Relaxed structures: Pm-3n V3Ge(100) on Aea2 Si2CN4(100)

3 cells of V3Ge(100) on 2 of Si2CN4(100), with [010] along [001]; the film is strained by +2.2% and −1.8% in the plane and +0.0% along its normal. The learned potential PET-MAD placed the film on the substrate, for up to three pairs of terminations. DFT then relaxed up to 6 Å on each side of the interface, with the rest of the substrate held and the rest of the film rigid, and the same atoms of each slab alone.

The interface (14 C, 15 Ge, 56 N, 28 Si and 45 V atoms), relaxed in r2SCAN+rVV10:
158
Lattice="4.8351 0 0 0 13.9368 0 0 0 43.2" pbc="T T F"
N 4.102 2.68 7.075
N 1.685 9.649 7.075
N 1.886 0.836 7.5
C 4.548 6.603 7.531
N 4.304 7.804 7.5
C 2.13 13.571 7.531
Si 2.612 2.332 7.568
N 4.683 5.425 7.561
Si 0.195 9.3 7.568
N 2.265 12.393 7.561
Si 4.814 3.79 8.091
Si 2.396 10.758 8.091
N 1.663 3.497 8.367
N 4.08 10.465 8.367
N 4.098 3.741 9.706
N 1.68 10.709 9.706
Si 2.419 4.102 9.825
Si 0.001 11.07 9.825
N 2.147 5.763 10.008
N 4.565 12.732 10.008
C 2.201 6.93 10.308
C 4.618 13.898 10.308
N 4.607 1.131 10.594
N 2.189 8.1 10.594
Si 0.004 2.788 10.934
Si 2.422 9.756 10.934
N 1.672 3.189 11.093
N 4.089 10.158 11.093
N 4.098 3.167 12.444
N 1.681 10.136 12.444
Si 2.423 2.816 12.599
Si 0.005 9.784 12.599
N 2.144 1.196 12.983
N 4.561 8.164 12.983
C 2.175 0 13.124
C 4.593 6.968 13.124
N 4.561 5.772 13.265
N 2.144 12.741 13.265
Si 0.005 4.153 13.65
Si 2.423 11.121 13.65
N 1.681 3.801 13.804
N 4.098 10.769 13.804
N 4.098 3.801 15.168
N 1.681 10.769 15.168
Si 2.423 4.153 15.322
Si 0.005 11.121 15.322
N 2.144 5.772 15.707
N 4.561 12.741 15.707
C 4.593 0 15.848
C 2.175 6.968 15.848
N 4.561 1.196 15.989
N 2.144 8.164 15.989
Si 0.005 2.816 16.373
Si 2.423 9.784 16.373
N 1.681 3.167 16.528
N 4.098 10.136 16.528
N 4.098 3.167 17.891
N 1.681 10.136 17.891
Si 2.423 2.816 18.045
Si 0.005 9.784 18.045
N 2.144 1.196 18.43
N 4.561 8.164 18.43
C 2.175 0 18.571
C 4.593 6.968 18.571
N 4.561 5.772 18.712
N 2.144 12.741 18.712
Si 0.005 4.153 19.097
Si 2.423 11.121 19.097
N 1.681 3.801 19.251
N 4.098 10.769 19.251
N 4.096 3.825 20.595
N 1.67 10.745 20.637
Si 2.443 4.268 20.718
Si 4.829 11.136 20.776
N 2.214 5.924 20.997
N 4.603 12.804 21.04
C 4.657 0.044 21.281
C 2.17 7.058 21.402
N 4.669 1.226 21.544
Si 0.04 2.898 21.817
N 2.069 8.191 21.811
N 1.697 3.333 21.938
Si 2.38 9.857 21.952
N 4.079 10.182 22.029
N 2.242 13.086 23.002
C 2.198 0.317 23.313
N 4.145 3.351 23.303
Si 2.46 3.118 23.455
N 1.635 10.362 23.483
Si 4.764 10.03 23.628
N 2.155 1.442 23.819
N 4.339 6.081 23.998
Si 2.308 11.889 24.336
Si 0.015 4.396 24.527
N 4.166 8.545 24.457
N 1.739 4.118 24.634
C 4.113 7.196 24.649
N 3.957 11.251 24.566
V 2.799 9.766 25.509
V 2.974 0.591 25.623
V 2.947 5.552 25.568
V 4.12 12.267 26.323
V 1.75 3.274 26.648
V 4.146 7.911 26.613
Ge 0.487 0.869 26.709
V 1.807 12.455 26.73
V 4.194 3.3 26.887
Ge 0.677 10.124 26.893
Ge 0.568 5.621 26.955
V 1.799 7.834 26.996
V 2.9 0.939 27.796
V 2.989 5.539 27.874
V 3.076 10.191 27.855
V 0.554 2.018 29.094
Ge 2.951 3.22 29.138
V 0.599 11.36 29.142
Ge 3.016 12.506 29.081
V 0.6 13.672 29.114
V 0.554 4.345 29.151
V 0.617 6.723 29.208
Ge 3.074 7.873 29.181
V 0.655 9.03 29.168
V 2.989 0.863 30.29
V 3.01 5.539 30.338
V 3.008 10.204 30.311
Ge 0.59 0.895 31.495
V 1.809 3.218 31.496
V 4.207 3.218 31.495
Ge 0.59 5.541 31.495
V 1.809 7.864 31.496
V 4.207 7.863 31.495
Ge 0.59 10.187 31.495
V 1.809 12.509 31.496
V 4.207 12.509 31.495
V 3.008 0.897 32.658
V 3.008 5.542 32.658
V 3.008 10.188 32.658
V 0.588 2.077 33.843
Ge 3.006 3.22 33.784
V 0.588 4.361 33.847
V 0.588 6.722 33.843
Ge 3.006 7.865 33.784
V 0.588 9.007 33.847
V 0.588 11.368 33.843
Ge 3.006 12.511 33.784
V 0.588 13.652 33.847
V 3.007 0.899 35.15
V 3.007 5.544 35.15
V 3.007 10.19 35.15
V 1.889 3.222 36.08
V 4.124 3.221 36.081
V 1.889 7.867 36.08
V 4.124 7.866 36.081
V 1.889 12.513 36.08
V 4.124 12.512 36.081
Ge 0.587 0.9 36.182
Ge 0.587 5.546 36.182
Ge 0.587 10.192 36.182

The strained slab of Pm-3n V3Ge(100) alone (15 Ge and 45 V atoms), relaxed in r2SCAN+rVV10:
60
Lattice="4.8351 0 0 0 13.9368 0 0 0 24" pbc="T T F"
V 2.993 0.885 6.763
V 2.99 5.529 6.763
V 2.991 10.178 6.763
Ge 0.575 0.884 7.73
Ge 0.573 5.53 7.73
Ge 0.574 10.175 7.73
V 1.814 3.208 7.92
V 4.17 3.206 7.92
V 1.814 7.852 7.919
V 4.169 7.853 7.92
V 1.815 12.498 7.92
V 4.17 12.499 7.919
V 2.993 0.884 8.881
V 2.992 5.53 8.881
V 2.992 10.175 8.881
V 0.574 2.061 10.153
Ge 2.992 3.207 10.227
V 0.574 4.353 10.153
V 0.574 6.706 10.153
Ge 2.992 7.852 10.227
V 0.574 8.999 10.153
V 0.574 11.352 10.153
Ge 2.992 12.498 10.227
V 0.574 13.644 10.153
V 2.992 0.884 11.391
V 2.992 5.529 11.391
V 2.992 10.175 11.391
Ge 0.574 0.883 12.528
V 1.793 3.206 12.529
V 4.191 3.206 12.529
Ge 0.574 5.529 12.528
V 1.793 7.852 12.529
V 4.191 7.851 12.529
Ge 0.574 10.175 12.528
V 1.793 12.498 12.529
V 4.191 12.497 12.529
V 2.993 0.885 13.692
V 2.993 5.53 13.692
V 2.993 10.176 13.692
Ge 2.99 3.208 14.817
Ge 2.99 7.853 14.817
Ge 2.99 12.499 14.817
V 0.572 2.065 14.877
V 0.572 4.349 14.88
V 0.572 6.71 14.877
V 0.572 8.995 14.88
V 0.572 11.356 14.877
V 0.572 13.641 14.88
V 2.991 0.887 16.183
V 2.991 5.532 16.183
V 2.991 10.178 16.183
V 1.874 3.21 17.113
V 4.108 3.209 17.114
V 1.874 7.855 17.113
V 4.108 7.854 17.114
V 1.874 12.501 17.113
V 4.108 12.5 17.114
Ge 0.571 0.888 17.215
Ge 0.571 5.534 17.215
Ge 0.571 10.18 17.215

The interface (14 C, 15 Ge, 56 N, 28 Si and 45 V atoms), relaxed in r2SCAN+rVV10:
158
Lattice="4.8351 0 0 0 13.9368 0 0 0 43.2" pbc="T T F"
N 4.102 2.68 6.79
N 1.685 9.649 6.79
N 1.886 0.836 7.216
C 4.548 6.603 7.247
N 4.304 7.804 7.216
C 2.13 13.571 7.247
Si 2.612 2.332 7.284
N 4.683 5.425 7.277
Si 0.195 9.3 7.284
N 2.265 12.393 7.277
Si 4.814 3.79 7.806
Si 2.396 10.758 7.806
N 1.663 3.497 8.083
N 4.08 10.465 8.083
N 4.098 3.741 9.422
N 1.68 10.709 9.422
Si 2.419 4.102 9.541
Si 0.001 11.07 9.541
N 2.147 5.763 9.724
N 4.565 12.732 9.724
C 2.201 6.93 10.024
C 4.618 13.898 10.024
N 4.607 1.131 10.31
N 2.189 8.1 10.31
Si 0.004 2.788 10.649
Si 2.422 9.756 10.649
N 1.672 3.189 10.809
N 4.089 10.158 10.809
N 4.098 3.167 12.16
N 1.681 10.136 12.16
Si 2.423 2.816 12.315
Si 0.005 9.784 12.315
N 2.144 1.196 12.699
N 4.561 8.164 12.699
C 2.175 0 12.84
C 4.593 6.968 12.84
N 4.561 5.772 12.981
N 2.144 12.741 12.981
Si 0.005 4.153 13.366
Si 2.423 11.121 13.366
N 1.681 3.801 13.52
N 4.098 10.769 13.52
N 4.098 3.801 14.883
N 1.681 10.769 14.883
Si 2.423 4.153 15.038
Si 0.005 11.121 15.038
N 2.144 5.772 15.422
N 4.561 12.741 15.422
C 4.593 0 15.564
C 2.175 6.968 15.564
N 4.561 1.196 15.705
N 2.144 8.164 15.705
Si 0.005 2.816 16.089
Si 2.423 9.784 16.089
N 1.681 3.167 16.244
N 4.098 10.136 16.244
N 4.098 3.167 17.607
N 1.681 10.136 17.607
Si 2.423 2.816 17.761
Si 0.005 9.784 17.761
N 2.144 1.196 18.146
N 4.561 8.164 18.146
C 2.175 0 18.287
C 4.593 6.968 18.287
N 4.561 5.772 18.428
N 2.144 12.741 18.428
Si 0.005 4.153 18.813
Si 2.423 11.121 18.813
N 1.681 3.801 18.967
N 4.098 10.769 18.967
N 4.03 3.795 20.304
N 1.737 10.758 20.337
Si 2.364 4.194 20.491
Si 0.07 11.178 20.451
N 2.144 5.856 20.822
N 4.652 12.822 20.756
C 4.553 0.042 21.073
C 2.248 7.026 21.096
N 4.396 1.197 21.388
N 2.308 8.198 21.393
Si 4.694 2.854 21.574
Si 2.554 9.873 21.6
N 1.536 3.228 21.683
N 4.237 10.232 21.723
N 3.868 3.386 23.018
N 4.462 6.191 23.143
N 1.9 10.434 23.086
Si 0.213 10.157 23.249
Si 2.188 3.082 23.277
C 4.727 7.322 23.46
N 2.034 13.093 23.669
N 0.16 8.473 23.837
Si 4.609 4.633 23.949
N 1.685 1.585 24.026
C 1.751 0.294 24.199
N 1.418 4.296 24.252
Si 2.666 11.535 24.254
N 4.41 11.248 24.42
V 1.067 12.748 25.666
V 0.779 8.154 25.922
V 1.238 1.23 26.03
V 0.842 10.353 26.04
Ge 3.652 0.098 26.128
V 1.186 3.537 26.122
Ge 3.658 4.683 26.127
V 1.304 5.72 26.117
Ge 3.163 9.169 26.173
V 3.378 11.614 26.857
V 3.59 2.353 27.106
V 3.478 6.964 27.122
V 2.292 4.667 28.349
V 4.586 9.307 28.336
Ge 0.999 11.62 28.255
V 2.323 13.877 28.309
Ge 1.126 2.295 28.391
V 4.725 4.646 28.422
Ge 1.035 6.998 28.358
V 4.707 13.921 28.394
V 2.204 9.324 28.454
V 3.423 11.601 29.424
V 3.522 2.304 29.508
V 3.458 6.977 29.504
V 1.063 12.771 30.65
V 1.062 1.11 30.692
V 1.071 3.506 30.694
Ge 3.483 4.64 30.716
V 1.062 5.785 30.702
V 1.041 8.167 30.69
Ge 3.464 9.302 30.725
V 1.035 10.445 30.685
Ge 3.476 13.918 30.707
V 3.479 2.32 31.891
V 3.479 6.966 31.891
V 3.479 11.611 31.891
Ge 1.061 2.322 33.008
Ge 1.061 6.968 33.008
Ge 1.061 11.613 33.008
V 2.275 0 33.052
V 4.682 -0.001 33.053
V 2.275 4.645 33.052
V 4.682 4.644 33.053
V 2.275 9.291 33.052
V 4.682 9.29 33.053
V 3.478 2.321 34.328
V 3.478 6.966 34.328
V 3.478 11.612 34.328
V 1.057 1.239 35.351
V 1.057 3.398 35.363
V 1.057 5.884 35.351
V 1.057 8.044 35.363
V 1.057 10.53 35.351
V 1.057 12.69 35.363
Ge 3.474 4.642 35.491
Ge 3.474 9.288 35.491
Ge 3.474 13.933 35.491
V 3.469 2.319 36.481
V 3.469 6.965 36.481
V 3.469 11.61 36.481

The strained slab of Pm-3n V3Ge(100) alone (15 Ge and 45 V atoms), relaxed in r2SCAN+rVV10:
60
Lattice="4.8351 0 0 0 13.9368 0 0 0 24" pbc="T T F"
Ge 3.484 0.013 6.7
Ge 3.484 4.659 6.7
Ge 3.484 9.305 6.7
V 1.067 1.277 6.856
V 1.067 3.395 6.856
V 1.067 5.923 6.856
V 1.067 8.041 6.856
V 1.067 10.569 6.856
V 1.067 12.686 6.856
V 3.485 2.336 7.755
V 3.485 6.982 7.755
V 3.485 11.627 7.755
V 2.3 0.014 9.074
V 4.669 0.014 9.074
V 2.3 4.659 9.074
V 4.669 4.66 9.074
V 2.3 9.305 9.074
V 4.669 9.305 9.074
Ge 1.067 2.337 9.164
Ge 1.067 6.982 9.164
Ge 1.067 11.628 9.164
V 3.484 2.337 10.251
V 3.484 6.982 10.251
V 3.484 11.628 10.251
Ge 3.484 0.013 11.441
V 1.067 1.154 11.446
V 1.067 3.518 11.447
Ge 3.484 4.659 11.441
V 1.067 5.8 11.446
V 1.067 8.164 11.447
Ge 3.484 9.305 11.441
V 1.067 10.446 11.446
V 1.067 12.81 11.447
V 3.484 2.336 12.635
V 3.484 6.981 12.635
V 3.484 11.627 12.635
V 2.28 0.015 13.796
V 4.687 0.014 13.798
Ge 1.066 2.338 13.752
V 2.28 4.661 13.796
V 4.687 4.66 13.798
Ge 1.066 6.983 13.752
V 2.28 9.306 13.796
V 4.687 9.305 13.798
Ge 1.066 11.629 13.752
V 3.483 2.336 15.073
V 3.483 6.982 15.073
V 3.483 11.627 15.073
V 1.061 1.254 16.095
V 1.062 3.414 16.107
V 1.061 5.9 16.095
V 1.062 8.059 16.107
V 1.061 10.546 16.095
V 1.062 12.705 16.107
Ge 3.478 0.012 16.235
Ge 3.478 4.658 16.235
Ge 3.478 9.303 16.235
V 3.473 2.334 17.225
V 3.473 6.98 17.225
V 3.473 11.626 17.225
